Relaxed structures from a DFT study of the rock-salt ZrN(001) / fcc Cu(111) junction

They can include metastable forms and reference structures, such as a clean host or a free molecule. Learned potentials proposed many of the starting structures, and made any amorphous part.

One of the parted halves (40 N and 40 Zr atoms), relaxed in r2SCAN with the first 32 atoms held:
80
Lattice="9.1441 0 0 -0.1753 9.1408 0 0 0 34" pbc="T T F"
N 0 0 6.5
Zr 2.286 0 6.5
N 4.572 0 6.5
Zr 6.858 0 6.5
Zr -0.044 2.285 6.5
N 2.242 2.285 6.5
Zr 4.528 2.285 6.5
N 6.814 2.285 6.5
N -0.088 4.57 6.5
Zr 2.198 4.57 6.5
N 4.484 4.57 6.5
Zr 6.77 4.57 6.5
Zr -0.131 6.856 6.5
N 2.155 6.856 6.5
Zr 4.441 6.856 6.5
N 6.727 6.856 6.5
Zr 0 0 8.796
N 2.286 0 8.796
Zr 4.572 0 8.796
N 6.858 0 8.796
N -0.044 2.285 8.796
Zr 2.242 2.285 8.796
N 4.528 2.285 8.796
Zr 6.814 2.285 8.796
Zr -0.088 4.57 8.796
N 2.198 4.57 8.796
Zr 4.484 4.57 8.796
N 6.77 4.57 8.796
N -0.131 6.856 8.796
Zr 2.155 6.856 8.796
N 4.441 6.856 8.796
Zr 6.727 6.856 8.796
N 0 0 11.077
Zr 2.286 0 11.113
N 4.572 0 11.077
Zr 6.858 0 11.113
Zr -0.044 2.285 11.113
N 2.242 2.285 11.077
Zr 4.528 2.285 11.113
N 6.814 2.285 11.077
N -0.088 4.571 11.077
Zr 2.198 4.57 11.113
N 4.484 4.57 11.077
Zr 6.771 4.57 11.113
Zr -0.131 6.856 11.113
N 2.155 6.856 11.077
Zr 4.44 6.856 11.113
N 6.727 6.856 11.077
Zr 0 0 13.374
N 2.286 0 13.392
Zr 4.572 0 13.374
N 6.858 0 13.392
N -0.044 2.285 13.392
Zr 2.242 2.285 13.374
N 4.528 2.285 13.392
Zr 6.814 2.285 13.374
Zr -0.087 4.57 13.374
N 2.198 4.57 13.392
Zr 4.484 4.57 13.374
N 6.77 4.57 13.392
N -0.131 6.856 13.392
Zr 2.155 6.855 13.374
N 4.441 6.855 13.391
Zr 6.726 6.856 13.374
Zr 2.286 0 15.56
Zr 6.858 0 15.56
Zr -0.044 2.285 15.56
Zr 4.529 2.285 15.56
Zr 2.198 4.57 15.56
Zr 6.771 4.57 15.56
Zr -0.132 6.856 15.56
Zr 4.441 6.855 15.56
N 0 0 15.736
N 4.572 0 15.736
N 2.242 2.285 15.736
N 6.814 2.285 15.736
N -0.088 4.57 15.736
N 4.484 4.57 15.735
N 2.154 6.855 15.735
N 6.727 6.856 15.736

One of the parted halves (75 Cu atoms), relaxed in r2SCAN with the first 30 atoms held:
75
Lattice="9.1441 0 0 -0.1753 9.1408 0 0 0 34" pbc="T T F"
Cu 5.042 0.425 24.542
Cu 2.592 1.034 24.542
Cu 0.142 1.644 24.542
Cu 6.836 2.253 24.542
Cu 4.386 2.863 24.542
Cu 1.936 3.472 24.542
Cu 8.63 4.081 24.542
Cu 6.18 4.691 24.542
Cu 3.73 5.3 24.542
Cu 1.28 5.909 24.542
Cu 7.974 6.519 24.542
Cu 5.523 7.128 24.542
Cu 3.073 7.738 24.542
Cu 0.623 8.347 24.542
Cu 7.317 8.956 24.542
Cu 3.645 0.001 26.602
Cu 1.195 0.61 26.602
Cu 7.889 1.22 26.602
Cu 5.439 1.829 26.602
Cu 2.989 2.438 26.602
Cu 0.539 3.048 26.602
Cu 7.233 3.657 26.602
Cu 4.782 4.267 26.602
Cu 2.332 4.876 26.602
Cu 9.026 5.485 26.602
Cu 6.576 6.095 26.602
Cu 4.126 6.704 26.602
Cu 1.676 7.314 26.602
Cu 8.37 7.923 26.602
Cu 5.92 8.532 26.602
Cu 4.996 0.467 18.407
Cu 2.547 1.076 18.407
Cu 0.096 1.685 18.407
Cu 6.79 2.294 18.406
Cu 4.34 2.904 18.407
Cu 1.89 3.513 18.407
Cu 8.584 4.123 18.407
Cu 6.134 4.732 18.407
Cu 3.684 5.342 18.407
Cu 1.233 5.951 18.407
Cu 7.928 6.56 18.407
Cu 5.477 7.17 18.407
Cu 3.027 7.779 18.407
Cu 0.577 8.389 18.407
Cu 7.271 8.998 18.407
Cu 3.598 0.042 20.442
Cu 1.149 0.652 20.442
Cu 7.842 1.261 20.441
Cu 5.393 1.871 20.441
Cu 2.942 2.48 20.442
Cu 0.492 3.09 20.442
Cu 7.186 3.699 20.441
Cu 4.736 4.309 20.442
Cu 2.286 4.918 20.441
Cu 8.98 5.527 20.441
Cu 6.529 6.136 20.442
Cu 4.079 6.746 20.441
Cu 1.629 7.355 20.441
Cu 8.324 7.964 20.442
Cu 5.873 8.574 20.442
Cu 8.892 0.234 22.492
Cu 6.442 0.843 22.492
Cu 3.992 1.453 22.492
Cu 1.542 2.062 22.492
Cu 8.236 2.672 22.492
Cu 5.786 3.281 22.492
Cu 3.336 3.891 22.492
Cu 0.886 4.5 22.492
Cu 7.579 5.109 22.493
Cu 5.129 5.718 22.492
Cu 2.679 6.328 22.493
Cu 0.229 6.937 22.492
Cu 6.923 7.547 22.492
Cu 4.473 8.156 22.493
Cu 2.023 8.766 22.493
